Relaxed structures from a DFT study of interstitial Ni at the Ga core of the 30° Shockley partial in GaAs (F-43m)

They can include metastable forms and reference structures, such as a clean host or a free molecule. Learned potentials proposed many of the starting structures, and made any amorphous part.

The defect in the dipole's cell (As288Ga288Ni, charge +1, net moment 1 μB), relaxed in r2SCAN:
577
Lattice="21.4436 -19.6645 0.9696 20.3312 19.6645 -0.8532 0 0 16.0337" pbc="T T T"
As 12.498 9.401 -0.353
Ga 28.722 10.226 -0.288
As 17.196 6.131 -0.182
As 24.15 6.124 -0.153
Ga 19.516 6.941 -0.151
Ga 26.455 6.939 -0.207
As 19.49 9.394 -0.161
As 26.426 9.389 -0.21
Ga 14.834 10.204 -0.227
Ga 21.806 10.208 -0.157
As 14.866 12.665 -0.191
Ga 17.261 3.68 -0.118
Ga 24.214 3.673 -0.098
As 21.807 12.662 -0.121
Ga 17.196 13.485 -0.126
Ga 24.116 13.479 -0.15
As 24.138 15.932 -0.074
Ga 22.026 0.401 0.044
As 17.268 15.941 -0.03
Ga 19.595 16.779 -0.012
As 12.97 -0.457 0.142
Ga 15.215 0.413 0.053
Ga 12.988 -2.918 0.287
Ga 26.849 -2.857 0.253
As 29.292 -6.947 0.409
As 31.645 -3.625 0.434
Ga 10.73 -6.304 0.469
Ga 31.623 -6.101 0.525
As 10.758 -3.896 0.476
As 8.393 -7.006 0.595
Ga 6.101 -2.9 0.72
Ga 34.002 -2.812 0.873
As 6.14 -0.426 0.859
Ga 3.902 0.444 0.966
As 41.22 -0.422 1.098
Ga 38.931 0.416 1.16
As 4.219 2.885 1.204
As 34.154 -0.371 1.295
Ga 6.581 3.685 1.268
As 6.636 6.143 1.371
Ga 34.487 3.762 1.512
As 34.526 6.199 1.537
Ga 8.982 6.924 1.56
Ga 11.331 10.239 1.627
As 11.427 2.808 1.684
As 32.192 2.995 1.676
As 13.69 6.127 1.724
Ga 29.907 6.998 1.668
As 29.891 9.436 1.69
As 9.583 -0.622 1.764
Ga 13.744 3.671 1.799
Ga 27.674 3.677 1.847
As 27.622 6.133 1.785
Ga 16.019 6.94 1.808
As 16.004 9.397 1.791
As 22.961 9.39 1.842
Ga 18.329 10.211 1.841
Ga 25.27 10.204 1.803
As 25.264 12.654 1.835
As 18.433 2.856 1.91
As 25.378 2.857 1.909
Ga 20.743 3.672 1.919
As 20.679 6.123 1.862
Ga 22.99 6.938 1.852
As 18.344 12.667 1.88
Ga 20.664 13.487 1.896
As 23.218 -0.42 2.047
As 30.054 -0.423 1.977
Ga 25.515 0.406 2.014
As 20.716 15.943 1.983
Ga 23.03 16.775 1.961
As 16.279 -0.416 2.113
Ga 11.766 0.394 2.076
Ga 18.576 0.408 2.069
As 18.73 -16.787 2.209
Ga 21.043 -15.956 2.175
As 21.04 -3.686 2.19
Ga 16.408 -2.868 2.216
Ga 23.35 -2.87 2.194
As 21.106 -13.501 2.251
Ga 16.5 -12.664 2.312
Ga 23.427 -12.685 2.262
As 16.503 -10.216 2.334
As 23.449 -10.229 2.29
Ga 18.812 -9.404 2.291
Ga 25.773 -9.418 2.335
As 18.79 -6.952 2.273
As 25.765 -6.961 2.309
Ga 21.101 -6.138 2.258
As 14.116 -3.704 2.306
As 28.047 -3.685 2.289
Ga 30.368 -2.839 2.345
Ga 14.157 -6.158 2.351
Ga 28.088 -6.142 2.384
Ga 9.557 -3.01 2.408
Ga 32.171 0.66 2.39
As 30.45 -10.264 2.488
Ga 11.876 -9.439 2.465
As 11.862 -6.997 2.494
As 32.8 -6.951 2.555
Ga 7.234 -6.198 2.614
As 7.251 -3.755 2.67
Ga 7.494 0.414 2.746
Ga 35.139 -6.157 2.766
As 35.194 -3.697 2.852
Ga 37.551 -2.889 2.944
As 2.833 -0.424 2.975
Ga 0.55 0.422 3.035
As 37.791 -0.436 3.147
Ga 35.512 0.37 3.25
As 7.796 2.827 3.261
As 35.617 2.859 3.458
Ga 10.17 3.584 3.61
As 10.164 6.069 3.597
Ga 33.377 6.997 3.561
Ga 31.079 3.853 3.685
As 31.049 6.266 3.675
Ga 12.494 6.924 3.704
As 12.497 9.398 3.657
Ga 28.735 10.228 3.714
As 14.928 2.852 3.846
As 28.839 2.862 3.837
As 17.191 6.123 3.828
Ga 26.462 6.95 3.795
As 19.492 9.393 3.846
As 26.432 9.4 3.794
Ga 14.829 10.214 3.781
As 14.85 12.678 3.812
As 21.915 2.854 3.932
Ga 17.253 3.669 3.895
Ga 24.214 3.674 3.906
As 24.158 6.127 3.852
Ga 19.512 6.938 3.859
Ga 21.808 10.21 3.851
As 21.819 12.667 3.887
Ga 17.182 13.486 3.886
Ga 24.132 13.488 3.857
As 24.183 15.947 3.933
Ga 22.058 0.405 4.042
Ga 28.907 0.384 3.986
As 17.235 15.942 3.98
Ga 19.564 16.775 3.998
As 19.766 -0.418 4.063
As 26.625 -0.422 4.058
Ga 15.059 0.409 4.088
As 22.184 -16.782 4.173
Ga 17.579 -15.959 4.23
Ga 24.514 -15.952 4.185
As 17.575 -3.69 4.217
As 24.525 -3.693 4.22
Ga 19.875 -2.869 4.184
As 12.734 -0.436 4.199
As 17.64 -13.502 4.298
As 24.584 -13.498 4.269
Ga 19.951 -12.682 4.264
Ga 26.916 -12.687 4.334
As 19.965 -10.226 4.292
Ga 22.281 -9.411 4.29
As 15.328 -6.962 4.34
As 22.264 -6.957 4.271
Ga 17.632 -6.141 4.279
Ga 24.582 -6.146 4.296
Ga 12.941 -2.885 4.299
Ga 26.839 -2.867 4.253
As 13.05 -10.235 4.437
As 26.95 -10.226 4.353
Ga 15.35 -9.409 4.35
As 29.297 -6.938 4.412
As 31.662 -3.591 4.41
Ga 29.284 -9.412 4.463
Ga 10.672 -6.14 4.486
Ga 31.627 -6.075 4.512
As 10.638 -3.661 4.5
As 8.384 -6.99 4.602
Ga 6.171 -2.901 4.723
As 6.415 -0.437 4.818
Ga 34.042 -2.847 4.86
Ga 4.089 0.417 4.939
Ga 32.254 0.655 4.87
As 41.157 -0.425 5.128
Ga 38.874 0.418 5.199
As 4.248 2.873 5.203
As 34.377 -0.431 5.273
Ga 6.597 3.675 5.262
As 6.646 6.137 5.367
Ga 34.511 3.761 5.48
As 34.536 6.199 5.541
As 32.228 2.983 5.63
Ga 8.987 6.926 5.56
Ga 11.328 10.249 5.63
As 11.385 2.784 5.715
As 13.679 6.109 5.737
Ga 29.897 7.018 5.699
As 29.888 9.451 5.709
Ga 13.724 3.646 5.817
Ga 27.662 3.691 5.818
As 27.615 6.145 5.793
Ga 16.011 6.932 5.816
As 16 9.391 5.793
Ga 18.327 10.206 5.848
Ga 25.269 10.199 5.811
As 25.258 12.648 5.849
As 30.242 -0.35 5.949
As 18.439 2.856 5.917
As 25.371 2.859 5.915
Ga 20.748 3.672 5.926
As 20.682 6.123 5.869
Ga 22.993 6.936 5.856
As 22.961 9.388 5.85
As 18.346 12.663 5.882
Ga 20.665 13.486 5.899
Ga 18.595 0.408 6.042
Ga 25.475 0.408 6.044
As 20.717 15.942 5.978
Ga 23.034 16.781 5.953
As 16.304 -0.421 6.061
As 23.19 -0.422 6.074
As 18.718 -16.785 6.219
Ga 21.034 -15.953 6.187
As 21.033 -3.688 6.203
Ga 16.411 -2.872 6.21
Ga 23.34 -2.872 6.199
As 21.102 -13.499 6.261
Ga 16.506 -12.662 6.317
Ga 23.422 -12.677 6.272
As 16.505 -10.214 6.347
As 23.45 -10.221 6.298
Ga 18.813 -9.403 6.302
Ga 25.776 -9.409 6.344
As 18.787 -6.952 6.288
As 25.773 -6.95 6.315
Ga 14.162 -6.159 6.345
Ga 21.098 -6.139 6.27
As 14.12 -3.708 6.285
As 28.068 -3.661 6.285
Ga 30.39 -2.784 6.314
Ga 11.626 0.383 6.272
Ga 11.877 -9.439 6.44
As 11.866 -6.999 6.436
Ga 28.099 -6.123 6.384
As 30.451 -10.262 6.493
As 32.791 -6.938 6.555
Ga 7.229 -6.212 6.632
Ga 9.525 -3.008 6.625
As 7.226 -3.772 6.716
Ga 35.131 -6.154 6.781
As 35.175 -3.694 6.885
As 2.87 -0.416 6.916
Ga 7.35 0.435 6.948
Ga 37.528 -2.88 6.963
Ga 0.582 0.422 6.993
As 37.718 -0.421 7.199
As 9.516 -0.615 7.255
Ga 35.434 0.45 7.311
As 7.758 2.853 7.289
As 35.604 2.905 7.473
Ga 10.148 3.602 7.633
Ga 31.073 3.759 7.646
As 10.155 6.081 7.607
Ga 33.373 7.002 7.562
As 31.066 6.203 7.666
Ga 12.49 6.928 7.711
As 12.497 9.402 7.659
Ga 28.721 10.23 7.727
As 28.809 2.898 7.828
As 17.197 6.131 7.835
Ga 26.454 6.943 7.806
As 26.426 9.392 7.805
Ga 14.832 10.208 7.786
As 14.861 12.67 7.812
Ga 28.987 0.456 7.898
As 14.949 2.851 7.853
As 21.912 2.852 7.945
Ga 17.261 3.681 7.899
Ga 24.214 3.674 7.915
As 24.15 6.125 7.863
Ga 19.517 6.941 7.866
As 19.491 9.394 7.855
Ga 21.807 10.207 7.86
As 21.807 12.662 7.896
Ga 17.192 13.484 7.888
Ga 24.117 13.478 7.867
As 24.139 15.932 7.943
As 26.695 -0.405 8.029
As 17.251 15.941 7.976
Ga 19.585 16.778 8.002
As 19.727 -0.415 8.084
Ga 15.216 0.413 8.071
Ga 22.028 0.402 8.063
As 22.192 -16.783 8.172
Ga 17.584 -15.954 8.244
Ga 24.522 -15.955 8.183
As 17.561 -3.684 8.229
As 24.526 -3.685 8.22
Ga 19.864 -2.866 8.195
Ga 26.836 -2.854 8.234
As 12.97 -0.457 8.159
As 17.641 -13.498 8.308
As 24.587 -13.5 8.269
Ga 19.952 -12.68 8.274
Ga 26.922 -12.697 8.335
As 19.97 -10.225 8.301
Ga 22.285 -9.409 8.3
As 22.271 -6.954 8.279
Ga 17.621 -6.137 8.29
Ga 24.59 -6.14 8.301
Ga 12.989 -2.917 8.305
As 13.03 -10.215 8.444
As 26.95 -10.232 8.359
Ga 15.34 -9.407 8.359
As 15.314 -6.956 8.352
As 29.291 -6.94 8.417
As 31.627 -3.59 8.406
Ga 29.282 -9.417 8.469
Ga 10.731 -6.303 8.486
Ga 31.616 -6.073 8.513
As 10.759 -3.895 8.494
As 8.393 -7.003 8.612
Ga 6.101 -2.9 8.737
Ga 33.978 -2.821 8.871
As 6.14 -0.426 8.877
Ga 3.902 0.443 8.985
As 41.224 -0.423 9.119
Ga 38.937 0.413 9.177
As 4.22 2.885 9.222
As 34.174 -0.376 9.261
Ga 6.582 3.686 9.285
As 6.637 6.144 9.387
Ga 34.497 3.758 9.51
As 34.531 6.197 9.547
Ga 8.982 6.925 9.576
Ga 11.33 10.242 9.637
As 11.428 2.808 9.7
As 32.185 3.037 9.657
As 13.691 6.128 9.74
Ga 29.904 7.009 9.68
As 29.891 9.445 9.708
As 9.583 -0.621 9.781
Ga 13.744 3.672 9.816
As 27.62 6.145 9.802
Ga 16.019 6.942 9.824
As 16.004 9.398 9.804
Ga 25.271 10.203 9.82
As 18.433 2.857 9.928
As 25.38 2.861 9.923
Ga 20.744 3.672 9.936
Ga 27.671 3.693 9.851
As 20.68 6.124 9.879
Ga 22.991 6.938 9.868
As 22.962 9.39 9.86
Ga 18.329 10.211 9.857
As 18.343 12.668 9.895
As 25.264 12.654 9.852
Ga 20.663 13.487 9.912
As 30.047 -0.396 9.95
Ga 25.525 0.412 10.025
As 20.712 15.943 9.996
Ga 23.028 16.775 9.976
As 16.279 -0.416 10.131
As 23.226 -0.417 10.068
Ga 11.766 0.395 10.093
Ga 18.576 0.409 10.087
As 18.73 -16.789 10.223
Ga 21.044 -15.956 10.193
As 21.042 -3.684 10.207
Ga 16.41 -2.867 10.234
Ga 23.352 -2.867 10.206
Ga 32.183 0.684 10.249
As 21.107 -13.502 10.268
Ga 16.503 -12.663 10.325
Ga 23.427 -12.684 10.279
As 23.45 -10.228 10.307
Ga 18.814 -9.403 10.307
As 18.791 -6.951 10.291
As 25.767 -6.958 10.324
Ga 21.103 -6.136 10.274
As 14.118 -3.703 10.324
As 28.015 -3.681 10.28
Ga 30.314 -2.815 10.294
As 16.505 -10.215 10.35
Ga 25.774 -9.416 10.35
Ga 14.158 -6.156 10.368
Ga 28.09 -6.138 10.39
Ga 9.557 -3.009 10.425
As 30.45 -10.261 10.502
Ga 11.877 -9.436 10.481
As 11.863 -6.995 10.512
As 32.799 -6.941 10.55
Ga 7.235 -6.199 10.632
As 7.252 -3.755 10.687
Ga 35.143 -6.171 10.776
As 35.187 -3.707 10.85
Ga 7.494 0.414 10.763
Ga 37.554 -2.892 10.961
As 2.832 -0.424 10.994
Ga 0.549 0.422 11.055
As 37.784 -0.438 11.166
Ga 35.498 0.361 11.22
As 7.796 2.827 11.277
As 35.61 2.849 11.47
Ga 10.17 3.584 11.627
As 10.165 6.07 11.613
Ga 33.383 6.998 11.571
Ga 31.08 3.873 11.684
As 31.051 6.28 11.687
Ga 12.494 6.925 11.719
As 12.497 9.401 11.669
Ga 28.736 10.227 11.734
As 28.84 2.89 11.847
As 17.191 6.124 11.844
Ga 26.462 6.951 11.815
As 26.432 9.401 11.814
Ga 14.831 10.211 11.796
As 14.854 12.676 11.827
As 14.928 2.853 11.863
Ga 17.253 3.67 11.912
Ga 24.216 3.675 11.922
As 24.158 6.127 11.87
Ga 19.512 6.938 11.876
As 19.491 9.393 11.863
Ga 21.809 10.21 11.868
As 21.819 12.667 11.903
Ga 17.187 13.486 11.903
Ga 24.132 13.487 11.874
As 24.183 15.946 11.948
Ga 28.937 0.423 11.967
As 21.917 2.855 11.95
As 17.238 15.943 11.998
Ga 19.568 16.776 12.013
As 19.769 -0.417 12.081
As 26.653 -0.406 12.077
Ga 15.058 0.409 12.104
Ga 22.062 0.406 12.059
As 22.184 -16.781 12.191
Ga 17.579 -15.964 12.244
Ga 24.515 -15.951 12.202
As 17.578 -3.689 12.235
As 24.528 -3.687 12.237
Ga 19.878 -2.868 12.202
As 12.733 -0.436 12.215
As 17.638 -13.505 12.313
As 24.585 -13.496 12.286
Ga 19.951 -12.683 12.28
As 19.966 -10.226 12.308
Ga 22.283 -9.41 12.307
As 22.268 -6.954 12.288
Ga 17.633 -6.14 12.296
Ga 24.588 -6.143 12.312
Ga 12.941 -2.884 12.317
Ga 26.84 -2.851 12.252
Ga 26.919 -12.685 12.35
As 26.953 -10.221 12.369
Ga 15.352 -9.408 12.366
As 15.33 -6.961 12.357
As 29.305 -6.927 12.426
As 31.57 -3.604 12.366
As 13.052 -10.234 12.452
Ga 29.289 -9.411 12.479
Ga 10.672 -6.14 12.504
Ga 31.659 -6.119 12.54
As 10.638 -3.661 12.517
As 8.384 -6.991 12.621
Ga 6.171 -2.901 12.739
Ga 32.331 0.779 12.707
As 6.415 -0.438 12.834
Ga 34.157 -2.904 12.907
Ga 4.09 0.417 12.955
As 41.147 -0.423 13.147
Ga 38.861 0.421 13.223
As 4.249 2.874 13.22
Ni 32.194 -1.544 13.349
As 34.414 -0.438 13.314
Ga 6.597 3.676 13.278
As 6.647 6.138 13.384
Ga 34.516 3.759 13.496
As 32.215 3.004 13.648
As 34.534 6.197 13.556
Ga 8.988 6.925 13.577
Ga 11.333 10.239 13.648
As 11.385 2.784 13.732
Ga 29.901 7.009 13.723
As 29.89 9.444 13.729
Ga 13.724 3.647 13.833
Ga 27.664 3.688 13.843
As 13.678 6.11 13.753
As 27.617 6.141 13.814
Ga 16.01 6.932 13.832
As 16 9.391 13.811
Ga 25.269 10.198 13.83
As 18.439 2.857 13.933
As 25.373 2.859 13.934
Ga 20.748 3.672 13.943
As 20.682 6.123 13.886
Ga 22.992 6.936 13.874
As 22.96 9.388 13.868
Ga 18.327 10.205 13.864
As 25.258 12.648 13.867
As 18.347 12.662 13.9
Ga 20.667 13.487 13.915
As 30.23 -0.357 13.972
As 20.72 15.943 13.994
Ga 23.036 16.781 13.969
As 16.304 -0.421 14.077
As 23.198 -0.421 14.091
Ga 18.594 0.408 14.058
Ga 25.485 0.409 14.063
As 18.713 -16.783 14.237
Ga 21.033 -15.953 14.204
As 21.039 -3.686 14.222
Ga 16.411 -2.873 14.227
Ga 23.347 -2.87 14.222
As 21.102 -13.498 14.278
Ga 16.507 -12.664 14.333
Ga 23.423 -12.676 14.288
As 23.451 -10.22 14.315
Ga 18.814 -9.403 14.319
As 18.789 -6.952 14.304
As 25.776 -6.949 14.332
Ga 21.1 -6.139 14.287
As 14.119 -3.709 14.302
As 28.038 -3.668 14.304
Ga 11.626 0.383 14.289
As 16.504 -10.216 14.363
Ga 25.778 -9.41 14.362
Ga 14.162 -6.161 14.362
Ga 28.108 -6.137 14.407
Ga 30.362 -2.882 14.413
As 30.452 -10.261 14.51
Ga 11.877 -9.442 14.456
As 11.866 -7.002 14.453
As 32.805 -6.943 14.591
Ga 9.524 -3.008 14.642
Ga 7.228 -6.212 14.65
As 7.226 -3.773 14.732
Ga 35.151 -6.172 14.807
As 35.222 -3.712 14.942
As 2.869 -0.416 14.931
Ga 37.559 -2.874 14.994
Ga 0.58 0.423 15.009
Ga 7.351 0.435 14.964
As 37.689 -0.41 15.218
As 9.516 -0.615 15.272
As 7.758 2.853 15.306
Ga 35.398 0.475 15.398
As 35.597 2.922 15.503
Ga 10.148 3.601 15.649
As 10.155 6.081 15.624
Ga 33.372 6.996 15.583
Ga 31.07 3.729 15.709
As 31.069 6.18 15.689
Ga 12.49 6.927 15.728
As 14.948 2.851 15.869
As 28.808 2.871 15.851
Ga 28.997 0.424 15.98
As 21.912 2.852 15.961
As 19.726 -0.416 16.098
As 26.695 -0.413 16.052
As 22.191 -16.783 16.189
Ga 24.522 -15.955 16.199
As 17.561 -3.686 16.245
As 24.535 -3.687 16.244
Ga 19.864 -2.866 16.212
Ga 17.584 -15.95 16.264
As 17.639 -13.496 16.326
As 24.587 -13.5 16.286
Ga 19.952 -12.679 16.292
As 19.97 -10.224 16.318
Ga 22.286 -9.409 16.317
As 22.272 -6.954 16.296
Ga 17.62 -6.139 16.306
Ga 24.592 -6.142 16.322
Ga 26.921 -12.699 16.352
As 26.95 -10.234 16.377
Ga 15.338 -9.41 16.376
As 15.313 -6.959 16.368
As 13.028 -10.22 16.461
Ga 29.282 -9.422 16.489
